Relaxed structures: amorphous Si54H46 at 2.156 g/cm³

A learned potential made each cell by melting and quenching, and DFT then relaxed it at 0 K.

A cell of the glass, at a fixed density (H68Si80), relaxed in r2SCAN+rVV10:
148
Lattice="12.1266 0 0 0 12.1266 0 0 0 12.1266" pbc="T T T"
H 10.983 4.533 0.023
H 5.325 8.828 0.124
H 3.895 10.882 0.076
Si 0.261 6.959 0.241
H 7.918 11.996 0.216
Si 4.126 2.669 0.438
Si 8.879 6.81 0.385
H 1.278 3.707 0.54
H 5.495 12.027 0.465
Si 5.999 1.3 0.567
Si 10.665 1.386 0.631
H 1.593 7.531 0.56
Si 1.882 2.362 0.715
Si 7.843 10.584 0.72
Si 11.482 11.403 0.654
H 0.247 5.587 0.775
H 11.595 2.515 0.895
H 1.684 9.796 0.88
Si 5.424 6.396 0.997
H 3.043 0.287 1.12
Si 10.602 8.113 1.1
H 4.023 6.522 1.467
Si 8.687 3.865 1.667
H 4.398 9.455 1.71
H 1.768 5.471 1.872
H 11.75 10.692 1.919
Si 7.284 7.083 2.043
H 1.581 1.961 2.101
Si 9.115 1.692 2.25
Si 6.64 4.731 2.3
Si 1.562 9.479 2.314
Si 4.406 3.863 2.356
H 11.587 4.206 2.455
H 0.361 8.663 2.506
H 9.683 11.578 2.522
Si 3.4 0.161 2.553
H 0.391 0.375 2.69
Si 6.896 1.052 2.688
H 10.592 6.297 2.694
H 2.688 8.59 2.682
Si 4.685 10.415 2.796
Si 6.925 10.874 2.864
Si 2.363 4.805 3.045
Si 10.372 4.863 2.999
H 4.759 7.994 2.991
Si 10.253 8.59 3.332
Si 1.371 11.57 3.306
H 10.085 1.744 3.378
Si 4.716 1.827 3.401
H 12.121 2.454 3.563
Si 9.95 10.878 3.81
Si 8.251 7.657 4.042
Si 1.229 3.049 4.118
H 11.395 8.008 4.063
H 4.205 9.927 4.117
H 2.256 1.985 4.245
H 5.782 6.311 4.252
Si 4.702 7.325 4.296
H 11.098 11.605 4.402
H 1.369 9.143 4.462
Si 6.628 4.326 4.569
Si 7.597 2.212 4.658
Si 2.763 6.256 4.763
Si 7.953 11.045 4.93
H 5.236 4.384 5.083
Si 10.098 4.692 5.313
H 10.655 1.475 5.423
Si 8.116 5.819 5.416
Si 1.535 8.101 5.499
Si 1.055 11.742 5.532
H 0.609 1.045 5.57
Si 4.698 1.387 5.605
Si 9.639 2.513 5.69
Si 7.535 8.984 5.756
H 10.395 7.895 5.926
Si 5.313 8.557 6.075
Si 6.888 0.585 6.172
Si 1.056 3.743 6.31
H 10.661 9.897 6.266
Si 3.178 11.95 6.31
H 2.484 8.732 6.454
Si 3.03 4.837 6.598
Si 11.689 7.602 6.573
Si 11.645 5.349 6.847
H 10.57 0.034 6.901
H 8.425 8.558 6.865
Si 11.452 10.977 6.896
Si 4.583 3.167 7.064
Si 4.355 10.25 7.216
Si 7.087 5.935 7.444
Si 8.286 2.175 7.488
H 11.355 1.679 7.843
Si 6.65 3.744 7.884
Si 5.205 7.164 7.895
H 11.641 8.299 7.874
Si 6.269 11.323 7.918
Si 0.621 2.186 7.95
Si 2.301 0.672 8.232
H 9.677 7.365 8.169
H 9.335 11.249 8.158
Si 3.045 6.326 8.345
H 3.608 9.615 8.318
H 11.824 10.62 8.283
H 1.507 9.273 8.432
H 8.7 1.257 8.576
H 8.563 9.092 8.793
Si 8.224 10.516 8.793
Si 8.659 6.608 8.939
H 5.776 8.106 8.898
H 1.829 11.594 8.942
Si 4 1.983 8.974
Si 11.258 5.106 9.113
Si 1.678 7.999 9.169
Si 9.123 4.416 9.549
Si 5.805 0.683 9.57
Si 0.702 3.591 9.745
H 10.335 2.335 9.8
H 3.572 10.721 9.872
H 10.848 8.136 9.966
H 9.856 0.039 10.15
H 5.027 6.267 10.088
Si 11.9 7.099 10.11
H 4.469 8.676 10.13
H 0.159 0.015 10.158
Si 6.597 3.875 10.185
Si 2.546 4.927 10.152
H 8.09 10.97 10.197
H 5.857 10.155 10.309
Si 4.308 3.587 10.538
H 0.452 9.782 10.483
H 9.869 9.722 10.617
H 5.21 11.946 10.609
Si 9.646 1.393 10.709
Si 7.721 7.635 10.733
Si 3.251 8.263 10.825
Si 7.342 1.832 10.892
H 3.241 0.738 10.987
H 0.205 2.929 10.966
Si 6.174 5.974 10.987
Si 0.782 11.121 11.055
Si 3.086 11.398 11.089
H 2.11 5.637 11.386
Si 6.431 9.413 11.447
H 3.559 7.029 11.559
Si 9.543 4.696 11.825
H 1.29 1.364 11.93
H 2.895 9.222 11.876
Si 9.916 9.944 12.081

A cell of the glass, at a fixed density (H68Si80), relaxed in r2SCAN+rVV10:
148
Lattice="12.1266 0 0 0 12.1266 0 0 0 12.1266" pbc="T T T"
H 4.169 8.739 0.147
H 8.467 2.727 0.156
Si 2.759 9.232 0.151
H 3.956 0.824 0.321
Si 6.003 3.068 0.266
Si 12.04 10.579 0.33
H 1.648 1.483 0.385
H 7.624 9.461 0.359
H 4.566 3.308 0.581
Si 9.461 3.76 0.594
Si 1.205 7.509 0.577
Si 11.335 2.368 0.895
H 5.768 10.202 0.916
Si 2.721 0.795 1.136
Si 0.839 3.959 1.053
Si 3.07 6.309 1.168
Si 9.331 7.42 1.165
H 9.169 10.033 1.151
H 2.159 3.379 1.359
H 5.826 7.926 1.475
Si 1.897 10.821 1.528
Si 8.285 5.444 1.576
Si 7.435 0.545 1.909
Si 10.34 10.574 1.863
H 5.018 5.017 1.979
H 6.864 5.61 2
Si 11.528 7.317 1.996
H 2.783 5.205 2.117
Si 5.784 11.058 2.113
Si 4.54 7.812 2.181
H 4.49 11.765 2.258
H 2.988 1.48 2.417
Si 6.901 2.743 2.413
H 3.941 9.166 2.361
Si 12.071 5.214 2.838
H 3.739 3.217 2.885
Si 9.385 0.164 3.041
Si 10.95 1.805 3.044
Si 5.015 3.932 3.006
H 2.026 8.061 2.977
Si 8.245 8.41 2.972
H 7.995 9.873 3.004
H 1.864 3.103 3.306
H 6.968 7.735 3.315
H 5.89 10.148 3.264
Si 11.305 9.153 3.366
Si 0.959 10.611 3.673
Si 9.037 5.842 3.926
H 6.414 0.023 3.958
Si 10.632 3.875 4.146
H 3.367 11.891 4.129
Si 8.262 3.481 4.197
Si 0.393 0.686 4.303
H 4.926 1.812 4.307
Si 4.623 7.307 4.38
Si 2.34 7.682 4.396
Si 1.968 2.367 4.586
Si 9.852 7.908 4.619
H 3.312 1.789 4.722
Si 1.051 5.837 4.765
Si 5.299 5.205 4.895
H 6.448 10.157 4.899
Si 5.975 1.02 4.957
H 5.408 8.311 5.124
H 4.773 10.22 5.052
Si 3.564 11.003 5.298
Si 9.049 11.998 5.268
Si 7.479 5.304 5.518
H 11.985 6.389 5.475
H 11.842 0.473 5.597
Si 1.816 9.582 5.554
Si 7.964 1.845 5.75
Si 7.506 10.466 5.866
H 5.39 0.153 6
H 11.025 9.873 5.99
Si 1.97 4.155 6.078
H 10.236 11.758 6.119
H 4.848 2.447 6.319
H 7.346 7.623 6.279
Si 8.521 8.528 6.334
Si 10.759 3.658 6.474
H 10.644 2.178 6.598
H 5.499 9.385 6.676
Si 4.021 4.981 6.755
H 1.988 7.259 6.771
H 1.042 1.974 6.855
H 10.591 6.67 6.851
H 9.486 4.22 6.999
Si 12.098 9.543 6.98
H 7.847 2.342 7.142
Si 3.241 12.017 7.286
Si 3.299 7.035 7.449
H 12.063 0.043 7.519
Si 4.283 1.911 7.593
Si 1.188 0.804 7.725
Si 11.475 7.456 7.746
H 9.089 8.582 7.702
H 3.028 2.695 7.762
Si 0.464 4.131 7.799
Si 7.598 5.831 7.836
Si 4.718 8.746 7.755
H 9.827 1.263 7.927
H 4.724 4.366 7.916
H 9.009 6.265 8.005
Si 7.216 11.303 7.96
H 6.267 0.321 8.065
Si 9.33 12.089 8.423
H 0.453 3.025 8.772
Si 11.033 10.575 8.804
Si 6.38 7.62 8.915
Si 3.626 10.457 8.9
Si 0.656 6.073 8.959
H 8.622 3.122 9.098
H 2.656 3.93 9.275
Si 7.447 4.022 9.292
Si 5.553 2.688 9.355
Si 10.429 8.461 9.53
Si 2.598 7.037 9.636
Si 6.914 9.801 9.692
H 8.987 0.286 9.843
H 9.716 5.521 9.909
H 9.088 7.978 9.935
Si 1.458 1.093 9.998
Si 2.035 9.25 10.086
H 11.988 5.959 10.195
H 10.092 2.311 10.252
Si 3.694 3.766 10.335
H 2.831 0.663 10.39
H 11.462 3.943 10.492
Si 5.141 11.158 10.525
H 1.128 2.417 10.563
Si 11.871 11.828 10.577
Si 6.183 1.162 10.968
Si 10.487 4.92 11.026
Si 5.981 6.723 10.979
Si 0.011 8.64 11.085
Si 3.867 5.892 11.168
H 9.71 9.925 11.205
Si 10.339 1.247 11.259
H 3.083 2.884 11.35
Si 8.285 10.284 11.439
Si 7.218 4.842 11.46
Si 8.219 0.436 11.837
H 11.108 6.029 11.809
H 4.396 10.79 11.752
H 6.287 7.835 11.906
H 9.194 7.919 11.911
H 1.025 4.795 11.964

A cell of the glass, at a fixed density (H68Si80), relaxed in r2SCAN+rVV10:
148
Lattice="12.1266 0 0 0 12.1266 0 0 0 12.1266" pbc="T T T"
H 4.453 5.646 0.104
H 0.779 8.808 0.145
H 10.399 0.766 0.176
Si 9.122 8.433 0.179
H 0.022 10.869 0.182
Si 0.161 3.308 0.27
H 4.909 8.139 0.706
Si 7.685 10.275 0.677
H 9.797 2.6 0.828
H 5.547 4.044 0.963
Si 3.813 9.049 1.128
Si 4.268 11.323 1.187
Si 8.53 1.962 1.274
H 10.995 5.888 1.262
H 2.803 3.411 1.418
Si 2.244 0.24 1.579
H 11.737 8.6 1.651
H 1.175 7.358 1.768
H 5.875 5.592 1.871
H 0.99 4.887 2.022
Si 7.337 5.631 2.041
Si 1.89 6.068 1.954
H 6.617 7.648 2.033
H 11.058 11.694 2.01
Si 10.366 8.236 2.098
Si 8.228 11.975 2.144
H 6.068 3.116 2.22
H 1.039 9.756 2.222
H 11.057 1.62 2.336
Si 3.045 2.269 2.334
H 4.485 4.673 2.37
H 3.265 8.519 2.391
Si 6.703 9.076 2.4
Si 11.817 2.89 2.464
Si 5.892 0.042 2.648
Si 8.172 3.64 2.741
Si 5.233 2.219 3.033
H 5.364 9.363 2.973
Si 1.427 10.886 3.106
Si 3.763 5.662 3.201
Si 10.226 11.689 3.249
H 4.558 6.91 3.284
Si 10.266 4.26 3.496
H 7.644 9.231 3.539
Si 10.65 6.493 3.552
H 7.545 1.187 3.882
Si 1.375 2.312 3.872
H 0.811 8.329 3.927
Si 10.137 9.551 3.932
H 0.255 11.256 3.924
H 7.463 3.47 4.038
Si 0.751 6.857 4.174
Si 7.35 6.085 4.295
H 1.024 0.968 4.381
H 3.012 8.566 4.357
H 11.461 9.236 4.514
Si 3.032 10.037 4.517
H 7.361 7.527 4.619
Si 5.102 11.152 4.585
H 11.296 2.335 4.707
H 6.034 5.551 4.764
H 5.029 8.326 4.768
H 2.92 0.723 4.86
Si 10.481 1.133 4.932
H 10.233 4.037 4.967
H 8.383 5.394 5.092
Si 8.234 1.304 5.186
Si 5.048 2.885 5.222
H 6.192 10.351 5.185
Si 3.546 4.686 5.263
Si 1.448 3.817 5.545
H 0.213 4.65 5.567
H 11.727 10.684 5.629
Si 4.144 0.81 5.715
Si 8.801 9.365 5.748
Si 10.692 6.974 5.788
H 2.52 10.272 5.889
H 10.974 0.629 6.23
Si 4.994 8.121 6.227
Si 6.998 2.727 6.445
Si 8.228 11.466 6.371
Si 1.158 7.076 6.464
H 1.339 12.059 6.547
Si 3.41 6.513 6.626
Si 7.228 7.993 6.721
H 7.701 3.986 6.771
H 7.718 6.597 6.879
Si 0.285 11.045 6.873
H 5.784 5.075 7.166
Si 10.416 8.747 7.275
H 9.279 11.892 7.37
H 0.263 1.777 7.499
Si 1.487 2.606 7.46
H 9.777 4.081 7.509
Si 10.212 5.508 7.499
H 3.554 10.874 7.636
Si 1.155 9.057 7.652
Si 3.386 1.396 7.768
Si 4.586 9.835 7.756
Si 6.471 11.197 7.788
H 2.662 9.051 7.873
H 7.241 8.657 8.049
Si 6.595 1.311 8.251
Si 0.212 5.903 8.298
Si 5.506 4.837 8.606
Si 11.225 11.996 8.597
Si 3.367 5.653 8.722
H 3.028 0.361 8.765
Si 9.389 7.261 8.782
H 7.969 1.212 8.856
H 7.858 3.508 8.915
Si 4.903 2.621 9.005
H 11.4 3.145 8.99
H 2.011 10.754 9.049
Si 1.571 4.224 9.061
H 7.981 7.133 9.24
H 6.652 5.432 9.327
Si 10.582 1.969 9.389
H 0.37 12.094 9.387
H 5.788 7.537 9.487
Si 0.51 7.874 9.527
Si 7.714 10.492 9.565
H 9.53 5.489 9.744
Si 4.736 8.561 9.738
H 7.35 9.119 10.021
Si 9.993 10.611 9.955
Si 8.575 2.889 10.058
Si 2.815 7.285 10.285
Si 10.544 8.419 10.444
Si 2.404 10.957 10.457
H 5.955 4.468 10.873
H 5.169 9.365 10.915
Si 3.875 2.187 11.045
Si 9.149 4.905 11.069
Si 4.351 12.011 11.122
Si 2.102 3.676 11.239
Si 6.65 11.667 11.203
H 12.016 6.226 11.288
H 10.022 11.25 11.306
Si 11.413 1.44 11.459
Si 7.268 1.766 11.543
H 6.512 6.761 11.51
Si 2.12 9.034 11.692
Si 5.645 3.362 11.805
Si 0.898 11.993 11.848
Si 2.984 5.718 12.015
Si 11.179 5.258 12.055
Si 7.853 6.505 12.109

A cell of the glass, at a fixed density (H68Si80), relaxed in r2SCAN+rVV10:
148
Lattice="12.1266 0 0 0 12.1266 0 0 0 12.1266" pbc="T T T"
H 8.218 2.929 0.045
Si 2.63 7.393 0.03
Si 4.58 10.871 0.122
H 7.513 11.091 0.244
Si 10.585 6.107 0.403
H 9.04 11.867 0.568
H 9.725 4.965 0.815
Si 1.275 0.257 1.005
H 9.957 2.55 1.131
Si 3.216 9.319 1.067
H 11.855 4.139 1.172
Si 6.584 8.472 1.24
Si 6.204 1.485 1.306
Si 4.354 2.81 1.511
Si 5.358 6.545 1.696
Si 11.022 9.51 1.681
Si 9.732 11.427 1.796
Si 7.211 5.19 1.872
Si 1.662 6.613 1.993
H 10.699 0.371 2.104
Si 8.22 7.182 2.14
Si 5.157 11.79 2.099
H 0.339 11.982 2.098
Si 2.727 1.443 2.322
H 9.12 1.524 2.281
Si 0.542 4.637 2.312
Si 10.495 7.356 2.315
H 11.998 1.894 2.798
Si 6.416 10.088 2.835
Si 7.806 1.838 2.867
H 10.411 2.978 3.005
Si 3.634 6.159 3.146
Si 2.657 9.932 3.239
Si 1.065 2.645 3.297
Si 0.353 10.144 3.337
Si 4.352 4.017 3.425
Si 8.456 10.814 3.57
Si 7.765 3.94 3.667
Si 11.212 5.638 3.773
Si 0.888 7.978 3.774
Si 3.582 12.046 3.783
H 10.72 0.456 4.241
Si 9.957 3.771 4.173
Si 7.155 7.611 4.153
Si 7.6 0.482 4.693
Si 8.94 8.958 4.822
Si 5.674 9.543 4.931
Si 11.467 11.493 4.918
H 2.507 0.159 5.14
Si 6.048 4.087 5.076
Si 5.364 0.249 5.238
Si 4.407 2.519 5.194
H 10.291 8.454 5.194
Si 3.952 6.803 5.306
Si 3.414 9.003 5.271
Si 0.475 6.417 5.4
H 9.341 6.034 5.455
Si 0.887 2.401 5.564
Si 6.143 6.278 5.717
H 10.507 10.643 5.666
H 8.403 0.934 5.849
Si 1.138 0.099 6.1
Si 10.811 2.809 6.092
H 7.375 3.019 6.186
H 10.278 1.43 6.314
Si 2.368 5.519 6.281
Si 7.442 9.53 6.424
Si 2.717 3.291 6.548
Si 1.97 10.092 6.753
Si 9.416 6.203 6.942
H 7.534 10.794 7.203
H 5.367 5.087 7.321
Si 11.526 7.043 7.313
Si 7.446 7.351 7.273
Si 4.991 0.775 7.44
H 5.311 2.22 7.536
H 4.713 10.555 7.509
H 3.534 0.599 7.614
Si 7.732 2.908 7.635
H 10.306 11.749 7.582
Si 9.745 4.02 7.718
H 9.354 9.537 7.695
H 4.916 8.219 7.77
H 7.701 1.451 7.905
Si 0.204 9.113 7.909
H 2.777 3.025 8.001
H 2.695 10.471 7.993
Si 10.444 10.408 8.197
Si 0.702 0.636 8.317
H 12.104 6.056 8.258
H 11.733 1.633 8.434
H 6.696 3.65 8.377
Si 2.617 6.344 8.382
H 5.784 0.131 8.511
H 2.561 7.813 8.542
Si 4.973 9.504 8.518
Si 4.693 5.444 8.59
H 7.035 7.255 8.682
H 1.942 1.234 8.844
H 9.682 1.099 9.077
H 3.759 2.31 9.072
H 10.365 3.879 9.051
H 8.211 5.116 9.118
H 7.539 11.323 9.139
H 0.422 11.534 9.117
H 4.45 4.126 9.208
H 0.72 8.955 9.304
H 8.053 8.984 9.268
H 1.867 5.671 9.446
H 1.574 3.41 9.53
Si 7.011 9.993 9.515
H 3.556 11.659 9.452
H 3.92 9.449 9.563
H 10.152 7.65 9.718
H 11.24 5.095 9.848
H 6.053 2.353 9.888
H 8.096 2.686 9.882
Si 5.768 6.58 10.211
H 5.674 8.061 10.165
Si 8.93 1.517 10.282
Si 4.637 2.267 10.268
H 0.348 0.913 10.412
Si 7.864 5.71 10.425
H 0.608 6.692 10.504
Si 10.315 10.675 10.476
H 2.156 10.571 10.562
Si 3.762 0.228 10.738
H 8.003 0.458 10.717
H 1.948 7.855 10.928
H 10.68 12.061 10.859
Si 1.455 3.629 11.003
Si 0.005 5.443 10.975
Si 9.395 7.3 10.958
H 8.945 10.477 10.982
H 2.45 0.813 11.121
H 11.925 8.017 11.224
H 10.319 3.793 11.25
H 8.755 8.51 11.513
Si 0.346 1.725 11.646
H 6.071 3.705 11.58
Si 3.641 3.777 11.711
Si 11.772 9.404 11.68
Si 6.638 10.073 11.742
Si 10.336 2.435 11.842
Si 4.353 5.942 11.863
Si 1.627 10.442 11.946
Si 7.413 4.15 12.007
H 6.652 1.207 12.05

A cell of the glass, at a fixed density (H68Si80), relaxed in r2SCAN+rVV10:
148
Lattice="12.1266 0 0 0 12.1266 0 0 0 12.1266" pbc="T T T"
Si 9.261 2.211 0.131
H 6.123 10.672 0.158
H 4.502 12.012 0.282
H 6.509 8.644 0.464
Si 11.448 1.607 0.609
Si 1.35 4.899 0.885
H 8.171 11.592 0.93
Si 5.978 1.549 1.059
Si 5.218 4.777 1.241
Si 10.362 10.055 1.246
Si 1.701 11.245 1.233
Si 6.712 11.482 1.248
H 10.293 3.941 1.268
H 3.497 7.415 1.274
Si 8.17 6.417 1.439
Si 4.058 2.777 1.472
H 11.455 9.059 1.518
Si 0.183 6.772 1.626
H 4.447 9.898 1.724
Si 6.572 8.075 1.822
Si 7.839 2.529 1.914
H 2.188 4.341 1.993
Si 4.625 6.843 2.033
H 2.484 8.677 2.298
H 4.508 0.047 2.358
Si 7.177 4.611 2.476
Si 10.207 6.564 2.5
Si 3.68 10.96 2.452
Si 0.282 2.196 2.628
H 11.995 3.77 2.717
Si 10.377 4.297 2.707
H 9.931 0.602 2.848
Si 6.938 10.019 3.031
H 11.177 11.838 2.973
Si 1.567 7.845 3.099
Si 0.372 11.213 3.141
Si 2.577 2.258 3.173
Si 9.19 9.932 3.266
Si 8.814 1.301 3.528
H 5.714 0.474 3.706
H 2.967 0.931 3.716
H 11.689 1.801 3.854
H 4.804 2.74 3.878
H 2.289 6.819 3.888
H 1.127 0.064 3.982
H 3.621 4.721 3.984
H 0.996 4.971 3.957
Si 4.394 5.977 4.144
H 3.92 8.75 4.088
H 7.946 0.312 4.176
Si 9.364 7.837 4.201
H 2.6 3.164 4.345
H 9.703 10.808 4.345
Si 0.545 9.328 4.466
Si 5.487 1.629 4.589
Si 9.587 3.183 4.593
Si 6.56 5.276 4.569
Si 3.883 10.166 4.58
H 6.827 2.202 4.846
H 10.714 12.065 4.854
H 8.57 4.188 4.987
Si 6.09 10.085 5.167
Si 0.768 4.606 5.373
Si 11.096 8.141 5.575
Si 7.869 6.818 5.675
H 2.075 1.31 5.764
H 2.848 8.044 5.817
Si 11.435 2.934 5.918
Si 2.037 10.278 5.92
H 8.643 11.814 5.852
Si 11.333 0.633 6.001
H 8.447 2.207 6.143
H 2.079 4.482 6.056
Si 3.956 7.099 6.078
H 4.629 3.619 6.279
Si 6.041 8.11 6.355
Si 1.366 0.254 6.527
Si 5.991 4.167 6.484
Si 11.601 6.136 6.52
H 11.115 10.81 6.532
H 3.817 11.889 6.501
Si 4.506 1.063 6.608
Si 7.504 11.218 6.58
H 3.579 2.117 7.047
H 2.115 9.509 7.175
Si 7.557 2.666 7.261
Si 9.366 5.935 7.335
Si 10.701 9.592 7.273
H 5.818 5.251 7.487
Si 6.436 0.734 7.789
H 6.08 8.604 7.754
H 3.167 4.598 7.924
Si 3.102 6.076 7.947
H 8.887 0.723 8.023
Si 10.38 0.793 8.036
H 3.535 8.488 7.956
H 4.596 10.597 8.044
Si 8.585 9.88 8.134
Si 10.972 3.005 8.164
Si 0.883 6.763 8.235
H 9.497 7.057 8.31
H 8.036 8.535 8.389
H 7.306 6.711 8.47
Si 8.936 3.941 8.568
H 4.218 2.779 8.685
H 1.85 3.513 8.746
Si 1.696 0.529 8.828
Si 0.203 8.951 8.75
H 3.158 0.827 8.868
Si 3.878 9.596 8.881
H 3.893 6.554 9.101
Si 0.769 2.703 9.372
H 0.422 5.926 9.364
H 10.71 5.108 9.606
H 5.69 5.505 9.656
Si 1.778 10.416 9.678
Si 6.609 6.647 9.775
Si 6.599 0.184 9.994
Si 4.388 3.134 10.104
H 2.203 5.176 10.137
Si 10.529 0.022 10.178
H 4.376 4.599 10.204
Si 8.537 11.001 10.157
Si 5.466 8.594 10.288
H 5.397 11.517 10.326
H 10.176 1.478 10.454
Si 11.007 8.203 10.471
H 6.541 9.58 10.545
H 3.485 11.605 10.478
Si 10.335 6.029 10.706
Si 8.2 3.63 10.769
Si 6.336 2.245 10.976
Si 8.133 5.848 11.332
Si 2.32 6.083 11.293
H 3.72 6.55 11.359
Si 9.239 9.29 11.525
Si 2.904 2.33 11.647
H 4.85 8.246 11.577
Si 0.727 3.074 11.662
H 8.239 8.208 11.665
Si 3.167 0.082 11.807
Si 0.722 7.765 11.763
H 8.663 0.903 11.893
H 5.652 4.827 11.944
H 11.039 5.429 11.88
Si 2.028 9.61 11.853
H 3.43 9.15 11.987
Si 11.712 11.539 12.096
